Relaxed surfaces of SrNi (P63/mmc)

Miller indices refer to the conventional cell with roughly a = 4.0 Å, c = 15.5 Å. A slab's termination, or an adsorbate's site, needn't be the most stable one. Unless it was free, the lattice is the bulk crystal's, which may come from another functional.

A (0001) slab (4 Ni and 4 Sr atoms), relaxed in RPBE:
8
Lattice="4.0504 0 0 -2.0252 3.5077 0 0 0 27.4563" pbc="T T F"
Sr 2.025 1.169 7.59
Ni 0 0 9.626
Ni 0 2.338 9.629
Sr 2.025 1.169 11.74
Sr 0 2.338 15.716
Ni 0 0 17.83
Ni 2.025 1.169 17.827
Sr 0 2.338 19.867

A (0001) slab with H added as an adsorbate (1 H, 12 Ni and 12 Sr atoms), relaxed in RPBE with the first 12 atoms held:
25
Lattice="0 7.0154 0 -6.0756 3.5077 0 0 0 27.4563" pbc="T T F"
Sr -2.025 1.169 6.34
Sr -4.05 4.677 6.34
Sr 0 4.677 6.34
Ni 0 0 8.376
Ni -4.05 2.338 8.379
Ni 0 2.338 8.379
Ni -2.025 3.508 8.376
Ni -2.025 5.846 8.379
Ni -4.05 7.015 8.376
Sr -2.025 1.169 10.49
Sr -4.05 4.677 10.49
Sr 0 4.677 10.49
Sr -4.01 2.326 14.457
Sr -6.045 5.818 14.457
Sr -1.976 5.818 14.458
Ni -4.009 6.992 16.46
Ni -1.977 1.15 16.554
Ni -6.034 3.484 16.597
Ni -1.984 3.484 16.597
Ni -4.009 4.645 16.554
Ni -6.041 8.165 16.555
Sr -5.928 5.883 18.632
Sr -2.089 5.883 18.632
Sr -4.008 9.208 18.632
H -4.009 6.991 19.859

A (0001) slab with CO added as an adsorbate (1 C, 12 Ni, 1 O and 12 Sr atoms), relaxed in RPBE with the first 12 atoms held:
26
Lattice="0 7.0154 0 -6.0756 3.5077 0 0 0 27.4563" pbc="T T F"
Sr -2.025 1.169 6.34
Sr -4.05 4.677 6.34
Sr 0 4.677 6.34
Ni 0 0 8.376
Ni -4.05 2.338 8.379
Ni 0 2.338 8.379
Ni -2.025 3.508 8.376
Ni -2.025 5.846 8.379
Ni -4.05 7.015 8.376
Sr -2.025 1.169 10.49
Sr -4.05 4.677 10.49
Sr 0 4.677 10.49
Sr -4.046 2.336 14.454
Sr 0 2.344 14.454
Sr -2.03 5.843 14.454
Ni 0 0 16.501
Ni -2.028 1.171 16.556
Ni -2.025 3.508 16.58
Ni -4.047 4.679 16.556
Ni 0 4.674 16.556
Ni -4.05 7.015 16.58
Sr 0 2.283 18.606
Sr -4.099 2.366 18.606
Sr -1.977 5.874 18.606
C 0 0 20.674
O 0 0 21.85

A (0001) slab with CO added as an adsorbate (1 C, 12 Ni, 1 O and 12 Sr atoms), relaxed in RPBE with the first 12 atoms held:
26
Lattice="0 7.0154 0 -6.0756 3.5077 0 0 0 27.4563" pbc="T T F"
Sr -2.025 1.169 6.34
Sr -4.05 4.677 6.34
Sr 0 4.677 6.34
Ni 0 0 8.376
Ni -4.05 2.338 8.379
Ni 0 2.338 8.379
Ni -2.025 3.508 8.376
Ni -2.025 5.846 8.379
Ni -4.05 7.015 8.376
Sr -2.025 1.169 10.49
Sr -4.05 4.677 10.49
Sr 0 4.677 10.49
Sr -4.05 2.338 14.458
Sr 0 2.338 14.459
Sr -2.025 5.846 14.458
Ni -2.028 3.509 16.564
Ni -4.048 4.675 16.561
Ni 0 4.68 16.561
Ni -4.048 7.017 16.564
Ni 0 7.012 16.564
Ni -2.028 8.183 16.561
Sr -4.05 2.338 18.607
Sr 0 2.338 18.582
Sr -2.025 5.846 18.607
C 0 2.338 21.409
O 0 2.338 22.565
